Relaxed point defects in MgB2C2 (Ibam)

Each is one defect in a periodic cell, named by the atoms that it adds and removes. Nearby atoms may have rearranged, and its site needn't be the most stable one. Unless it was free, the lattice is the bulk crystal's, which may come from another functional.

Mg in place of one C atom (B32C31Mg17, charge +3, atomic moments summing to 0.5 μB), loosely relaxed in r2SCAN:
80
Lattice="5.0094 5.4835 -6.6347 5.0094 5.4835 6.6347 5.0094 -5.4835 -6.6347" pbc="T T T"
B 10.641 1.944 -10.047
C 8.452 -0.755 -9.914
B 8.151 0.818 -9.937
C 9.084 1.996 -9.88
Mg 7.533 2.907 -8.288
Mg 12.549 2.933 -8.329
Mg 7.251 -0.493 -8.08
B 5.549 -2.077 -6.991
C 10.997 2.034 -6.866
B 10.68 3.594 -6.785
C 5.941 -3.52 -6.699
C 9.117 3.553 -6.701
C 11.615 4.777 -6.726
C 5.981 1.878 -6.574
B 9.472 2.041 -6.599
B 5.663 3.482 -6.586
C 6.595 4.683 -6.634
B 8.154 4.706 -6.648
B 13.177 4.699 -6.623
B 7.043 0.817 -6.244
C 8.557 0.865 -6.219
B 8.188 -0.595 -6.14
Mg 5.023 -0.145 -4.973
Mg 4.972 5.351 -4.978
Mg 10.028 5.416 -5.048
Mg 7.572 2.811 -4.945
C 10.963 3.462 -3.587
B 11.897 4.634 -3.553
C 5.956 -1.984 -3.478
C 6.556 6.23 -3.521
B 3.16 0.767 -3.388
B 10.641 1.918 -3.421
B 9.407 3.539 -3.423
B 6.883 4.676 -3.404
C 8.45 4.726 -3.424
C 11.578 6.197 -3.354
B 8.111 6.286 -3.444
B 4.404 -1.942 -3.336
C 3.455 -0.773 -3.309
B 6.902 -0.795 -3.334
C 6.588 0.752 -3.27
B 5.645 1.931 -3.327
C 4.082 1.969 -3.323
C 9.09 1.987 -3.316
B 4.386 3.525 -3.275
C 5.947 3.493 -3.308
B 10.626 7.399 -3.309
C 8.464 -0.757 -3.179
B 8.144 0.805 -3.225
C 9.06 7.458 -3.246
Mg 5.01 0.074 -1.683
Mg 2.505 2.237 -1.724
Mg 7.457 2.752 -1.679
Mg 5.234 5.661 -1.721
Mg 9.59 5.675 -1.732
Mg 10.008 0.005 -1.635
B 1.844 0.753 0.005
C 3.407 0.797 -0.015
C 8.435 0.806 0.036
B 6.856 0.864 -0.017
B 9.378 1.99 0.03
C 5.885 2.057 0.026
C 9.063 3.549 -0.007
B 5.546 3.601 0.043
C 6.518 4.769 0.04
B 6.875 6.319 -0.007
B 4.319 2.01 0.072
C 3.927 3.59 0.145
B 8.086 4.702 0.065
C 8.43 6.237 0.127
B 9.416 7.388 0.082
C 9.11 8.964 0.078
Mg 7.551 8.101 1.59
Mg 2.453 2.624 1.667
Mg 7.471 2.693 1.689
Mg 5.107 5.379 1.808
B 6.907 4.653 3.348
C 6.59 6.221 3.312
B 4.385 3.534 3.394
C 5.953 3.468 3.353

Mg in place of one C atom (B32C31Mg17, charge +5, atomic moments summing to 0.5 μB), loosely relaxed in r2SCAN:
80
Lattice="5.0094 5.4835 -6.6347 5.0094 5.4835 6.6347 5.0094 -5.4835 -6.6347" pbc="T T T"
B 10.646 1.982 -10.152
B 8.132 0.826 -9.989
C 9.087 2.021 -9.966
C 8.457 -0.725 -9.896
Mg 10.044 0.407 -8.596
Mg 7.557 3.034 -8.416
Mg 7.543 -2.622 -8.327
Mg 12.503 2.883 -8.333
C 5.89 -3.499 -6.761
B 7.157 1.021 -6.839
C 6.015 1.899 -6.808
C 6.544 4.687 -6.768
C 11.583 4.693 -6.794
C 8.608 0.607 -6.673
C 10.94 2 -6.716
B 5.598 3.49 -6.736
B 10.617 3.543 -6.678
B 5.361 -2.103 -6.596
B 9.387 1.976 -6.609
B 13.145 4.615 -6.635
B 8.103 4.659 -6.617
C 9.049 3.484 -6.519
Mg 7.414 -0.846 -5.487
Mg 4.992 5.256 -5.005
Mg 10.027 5.273 -4.96
Mg 7.528 2.791 -4.913
Mg 4.712 0.03 -4.821
Mg 10.131 0.171 -4.65
C 5.946 -1.945 -3.634
C 5.936 3.519 -3.468
C 6.586 6.267 -3.464
C 11.582 6.266 -3.489
B 4.378 -1.907 -3.377
C 6.567 0.78 -3.416
B 5.616 1.97 -3.399
B 6.88 4.699 -3.37
B 10.639 7.449 -3.359
B 6.855 -0.774 -3.307
C 8.43 -0.738 -3.266
B 8.129 0.834 -3.305
C 4.063 2.007 -3.275
C 9.088 2.005 -3.288
C 10.953 3.542 -3.316
B 4.378 3.572 -3.307
B 9.39 3.565 -3.254
B 11.905 4.721 -3.337
B 3.121 0.832 -3.161
B 10.658 1.993 -3.246
C 8.432 4.731 -3.189
B 8.155 6.277 -3.213
C 9.085 7.473 -3.165
C 3.442 -0.735 -3.134
Mg 7.443 2.794 -1.794
Mg 9.965 0.066 -1.656
Mg 5.008 0.151 -1.657
Mg 9.977 5.632 -1.745
C 5.958 1.932 -0.163
B 6.906 0.743 -0.09
B 1.824 0.768 -0.106
B 4.445 4.757 -0.06
C 6.164 4.81 -0.051
B 4.395 1.882 0.003
B 9.297 1.939 -0.018
B 5.573 3.373 0.011
C 8.825 3.463 0.026
B 7.942 4.708 0.013
B 6.832 6.304 -0.023
B 9.362 7.37 -0.016
C 9.074 8.893 0.046
C 3.408 0.722 0.067
C 8.453 0.688 0.07
C 3.877 3.366 0.145
C 8.385 6.175 0.079
Mg 2.603 2.09 1.671
Mg 7.437 2.485 1.682
Mg 7.502 8.152 1.701
C 5.938 3.529 3.191
B 4.375 3.554 3.325
B 6.884 4.715 3.347
C 6.584 6.281 3.434

Mg in place of one B atom (B31C32Mg17, charge -1), loosely relaxed in r2SCAN:
80
Lattice="5.0094 5.4835 -6.6347 5.0094 5.4835 6.6347 5.0094 -5.4835 -6.6347" pbc="T T T"
Mg 10.028 0.229 -11.676
C 8.474 -0.713 -10.129
B 8.14 0.837 -10.051
C 9.088 2.034 -10.134
B 10.654 1.934 -9.903
Mg 7.52 2.497 -8.295
C 8.53 0.749 -6.834
C 9.123 3.467 -6.821
B 8.166 4.621 -6.764
B 8.078 -0.788 -6.651
B 9.458 1.928 -6.724
B 5.631 3.499 -6.668
B 13.159 4.659 -6.739
B 6.967 0.842 -6.558
C 5.966 1.993 -6.581
B 10.672 3.557 -6.593
C 6.61 4.63 -6.602
C 11.017 2.022 -6.475
C 11.594 4.753 -6.503
C 5.992 -3.642 -6.396
C 6.58 -0.596 -6.245
Mg 5.264 -1.985 -5.454
Mg 10.015 0.276 -5.004
Mg 5.083 0.614 -4.998
Mg 7.543 3.028 -5.013
Mg 12.535 3.013 -4.979
Mg 10.036 5.716 -4.97
C 3.473 -0.7 -3.463
C 8.478 -0.723 -3.464
C 4.073 2.034 -3.454
C 9.087 2.021 -3.5
C 8.472 4.754 -3.492
C 9.086 7.496 -3.477
B 8.152 0.826 -3.383
B 4.398 3.584 -3.381
B 9.41 3.571 -3.377
B 8.156 6.295 -3.362
B 4.374 -1.9 -3.303
B 6.916 -0.793 -3.298
B 3.128 0.848 -3.349
B 10.642 1.95 -3.274
B 6.914 4.691 -3.276
B 11.916 4.697 -3.26
B 10.644 7.42 -3.267
C 5.961 -1.987 -3.193
C 6.585 0.771 -3.17
B 5.642 1.968 -3.236
C 5.962 3.511 -3.187
C 6.581 6.233 -3.163
C 11.597 6.244 -3.203
C 10.977 3.499 -3.143
Mg 7.467 2.47 -1.693
Mg 4.998 5.26 -1.667
Mg 7.516 7.972 -1.671
Mg 5.05 -0.193 -1.649
Mg 2.347 2.506 -1.495
Mg 10.102 4.919 -1.374
C 8.82 3.351 -0.276
C 3.459 0.694 -0.158
C 8.479 0.71 -0.222
B 9.45 1.932 -0.156
C 4.008 3.47 -0.171
C 8.455 6.182 -0.196
B 9.396 7.377 -0.159
C 9.069 8.938 -0.201
B 4.373 1.902 -0.101
B 8.05 4.614 -0.106
B 6.919 0.816 0.01
B 5.566 3.565 0.016
B 1.867 0.668 0.055
C 5.938 2 0.075
B 6.909 6.292 0.058
C 6.484 4.772 0.161
Mg 2.702 2.847 1.543
Mg 7.389 2.934 1.574
B 4.406 3.566 3.238
B 6.907 4.693 3.334
C 5.974 3.492 3.414
C 6.573 6.24 3.454
Mg 5.019 5.257 4.954

B in place of one Mg atom (B33C32Mg15, charge +1), loosely relaxed in r2SCAN:
80
Lattice="5.0094 5.4835 -6.6347 5.0094 5.4835 6.6347 5.0094 -5.4835 -6.6347" pbc="T T T"
C 8.549 -0.729 -10.45
B 8.173 0.833 -10.074
B 10.662 1.935 -10.042
C 9.104 1.995 -9.853
Mg 10.11 0.203 -8.366
Mg 12.419 2.749 -8.41
Mg 7.551 2.941 -8.258
Mg 7.477 -2.697 -8.247
C 6.599 4.735 -6.851
C 11.515 4.737 -6.932
B 13.049 4.654 -6.904
C 6.546 -0.735 -6.79
C 5.951 -3.504 -6.734
B 5.621 -1.947 -6.67
B 8.128 -0.81 -6.672
B 6.882 0.824 -6.658
C 10.966 1.992 -6.721
B 10.618 3.533 -6.694
C 8.452 0.743 -6.603
B 9.394 1.928 -6.571
C 5.937 2.042 -6.589
B 5.665 3.596 -6.602
B 8.14 4.666 -6.623
C 9.072 3.479 -6.432
B 13.852 4.835 -5.336
Mg 5.057 -0.187 -4.961
Mg 9.93 5.297 -4.993
Mg 7.522 2.638 -4.891
B 11.927 4.692 -3.59
C 5.979 -1.98 -3.48
C 11.627 6.229 -3.512
B 6.925 -0.788 -3.394
C 6.596 0.779 -3.44
C 11.019 3.495 -3.385
B 10.689 7.431 -3.355
B 4.425 -1.927 -3.27
B 3.159 0.82 -3.275
B 8.16 0.833 -3.261
B 10.662 1.942 -3.333
B 4.447 3.546 -3.344
B 6.913 4.732 -3.303
C 6.646 6.284 -3.306
C 3.489 -0.728 -3.198
C 8.495 -0.726 -3.233
B 5.666 1.978 -3.249
C 5.986 3.528 -3.215
B 9.446 3.573 -3.211
C 8.502 4.754 -3.193
B 8.189 6.321 -3.23
C 9.14 7.496 -3.189
C 4.082 2.028 -3.145
C 9.107 2.015 -3.125
Mg 5.007 0.206 -1.697
Mg 10.091 0.21 -1.668
Mg 10.043 5.68 -1.666
Mg 7.54 2.999 -1.623
C 5.995 1.994 -0.072
C 6.584 4.738 -0.059
B 1.882 0.782 -0.045
B 6.879 0.763 0.004
B 4.412 1.927 0.027
B 5.64 3.55 -0.024
B 6.898 6.286 -0.028
C 3.465 0.742 0.083
B 9.424 1.893 0.137
C 4.067 3.484 0.063
B 8.143 4.669 0.101
C 8.467 6.247 0.141
C 9.061 3.447 0.167
B 9.402 7.438 0.184
C 8.486 0.622 0.273
C 9.04 9.057 0.256
Mg 5.002 5.316 1.644
Mg 2.516 2.508 1.651
Mg 7.5 2.653 1.684
Mg 7.446 7.939 1.699
C 6.599 6.242 3.205
C 6.003 3.498 3.251
B 6.936 4.689 3.297
B 4.432 3.57 3.384

One Mg vacancy (B76C76Mg37, charge -2), relaxed in r2SCAN:
189
Lattice="7.5141 -2.7417 -9.9521 0 10.967 -6.6347 12.5234 -2.7417 3.3174" pbc="T T T"
B 10.621 3.568 -13.27
B 8.126 4.692 -13.263
B 13.128 4.672 -13.267
C 16.575 4.748 -13.274
C 11.561 4.754 -13.279
C 13.473 6.221 -13.261
B 6.9 6.322 -13.263
B 11.905 6.304 -13.272
C 10.974 7.494 -13.263
C 9.058 3.487 -13.247
C 8.464 6.241 -13.23
B 9.388 7.449 -13.237
C 5.913 7.457 -13.115
Mg 7.511 8.225 -11.683
Mg 7.508 2.743 -11.611
Mg 12.513 2.74 -11.614
Mg 17.564 2.854 -11.621
Mg 10.003 5.493 -11.62
Mg 15.04 5.481 -11.61
B 9.394 -1.967 -9.988
B 6.905 -0.84 -9.955
C 8.469 -0.758 -9.994
C 13.483 -0.74 -9.954
B 8.129 0.791 -9.961
B 13.126 0.807 -9.952
B 18.14 0.829 -9.966
B 10.622 1.914 -9.957
B 15.631 1.925 -9.961
C 9.058 1.997 -9.979
C 14.06 1.999 -9.966
C 19.081 2.017 -9.986
B 9.404 3.55 -9.958
C 10.972 3.466 -9.954
C 15.955 3.474 -9.978
B 14.399 3.552 -9.975
B 11.902 4.664 -9.956
C 13.467 4.747 -9.96
C 11.557 6.216 -9.958
B 13.124 6.297 -9.958
B 10.622 7.41 -9.952
B 11.912 -0.825 -9.95
C 6.56 0.725 -9.915
C 11.561 0.724 -9.945
C 16.573 0.735 -9.946
C 5.973 3.468 -9.944
B 6.906 4.663 -9.934
C 8.473 4.747 -9.941
B 16.899 4.657 -9.894
C 6.556 6.214 -9.914
C 16.568 6.218 -9.94
B 8.12 6.299 -9.932
B 5.623 7.414 -9.93
C 4.053 7.499 -9.938
C 9.056 7.493 -9.931
B 4.4 9.047 -9.938
C 5.968 8.964 -9.924
Mg 17.557 -2.811 -8.267
Mg 12.51 -2.74 -8.289
Mg 9.984 -0.113 -8.306
Mg 15.045 -0.002 -8.296
Mg 7.517 2.671 -8.293
Mg 12.517 2.728 -8.299
Mg 17.551 2.814 -8.316
Mg 5.006 5.469 -8.292
Mg 10.014 5.476 -8.294
Mg 15.015 5.479 -8.292
Mg 7.516 8.228 -8.291
Mg 2.49 8.297 -8.271
C 18.444 -4.718 -6.781
C 1.599 10.194 -6.787
B 16.907 -4.66 -6.688
B 13.145 -0.809 -6.655
C 11.59 -0.729 -6.662
C 8.465 0.728 -6.669
B 13.135 4.669 -6.652
C 13.481 6.218 -6.674
B 11.917 6.3 -6.655
C 10.979 7.49 -6.651
B 3.137 10.137 -6.691
B 14.408 -3.554 -6.614
C 15.965 -3.476 -6.608
B 5.632 -1.963 -6.594
C 14.074 -2.002 -6.626
B 10.646 -1.913 -6.58
B 15.642 -1.926 -6.627
C 6.558 -0.755 -6.588
B 8.122 -0.836 -6.628
B 18.144 -0.827 -6.62
C 16.577 -0.732 -6.642
C 13.492 0.742 -6.65
B 6.896 0.793 -6.623
B 11.92 0.818 -6.647
B 16.931 0.817 -6.645
B 4.398 1.917 -6.633
B 9.411 1.913 -6.647
B 14.43 1.931 -6.648
C 5.962 1.996 -6.604
C 10.979 2.006 -6.631
C 15.997 2.015 -6.647
C 4.051 3.47 -6.641
B 5.62 3.547 -6.626
C 9.063 3.466 -6.636
C 14.075 3.479 -6.649
B 10.631 3.553 -6.634
B 15.642 3.565 -6.634
B 3.116 4.667 -6.642
C 6.559 4.74 -6.623
B 8.126 4.656 -6.633
C 11.567 4.748 -6.649
C 3.466 6.215 -6.644
C 8.478 6.207 -6.632
B 1.898 6.307 -6.627
B 6.912 6.289 -6.626
B 4.407 7.405 -6.624
B 9.414 7.403 -6.633
B 14.415 7.416 -6.646
C 5.978 7.481 -6.614
C 4.081 8.953 -6.608
B 5.637 9.035 -6.606
C 9.108 -1.971 -6.486
Mg 17.564 -2.857 -4.963
Mg 12.528 -2.749 -4.976
Mg 10.001 -0.068 -5.003
Mg 5.017 -0.01 -4.98
Mg 15.034 -0.013 -4.985
Mg 2.498 2.748 -4.979
Mg 7.514 2.739 -4.975
Mg 12.524 2.745 -4.982
Mg 5.008 5.498 -4.975
Mg 10.031 5.491 -4.968
Mg 7.507 8.219 -4.966
Mg 2.469 8.337 -4.964
C 11.572 6.236 -3.359
B 15.633 -3.562 -3.319
C 14.062 -3.477 -3.318
C 10.973 -2.007 -3.326
C 15.98 -2.012 -3.327
B 9.403 -1.926 -3.306
B 14.414 -1.926 -3.325
B 6.907 -0.813 -3.295
B 11.909 -0.812 -3.332
C 3.461 -0.728 -3.312
C 8.471 -0.728 -3.277
C 13.477 -0.731 -3.327
C 6.556 0.74 -3.301
C 11.562 0.737 -3.34
B 3.114 0.822 -3.32
B 8.125 0.821 -3.3
B 13.13 0.821 -3.327
B 5.618 1.931 -3.314
B 10.627 1.932 -3.337
C 4.05 2.015 -3.321
C 9.06 2.016 -3.311
C 14.071 2.012 -3.319
C 0.959 3.482 -3.332
C 5.964 3.482 -3.319
C 10.975 3.485 -3.349
B 4.395 3.565 -3.324
B 9.41 3.567 -3.318
B 1.891 4.677 -3.317
B 6.903 4.673 -3.312
B 11.908 4.688 -3.33
C 3.46 4.758 -3.323
C 8.469 4.754 -3.302
C 13.479 4.752 -3.287
C 6.553 6.223 -3.316
B 8.125 6.304 -3.309
B 13.136 6.317 -3.325
B 10.648 7.444 -3.35
Mg 12.524 -2.737 -1.656
Mg 5.026 0.006 -1.652
Mg 10.021 0.028 -1.659
Mg 2.494 2.732 -1.655
Mg 7.515 2.758 -1.657
Mg 12.525 2.807 -1.662
C 9.067 -2.012 0.009
C 14.071 -2.002 -0.019
B 10.636 -1.928 -0.01
B 8.136 -0.816 0.016
B 13.132 -0.812 -0.02
C 6.57 -0.738 0.018
C 11.567 -0.728 -0.04
C 3.466 0.729 -0.009
C 8.481 0.733 0.02
B 6.913 0.814 0.013
B 11.915 0.823 -0.019
B 9.415 1.929 0.012
C 10.98 2.018 -0.009
Mg 12.524 -2.739 1.735
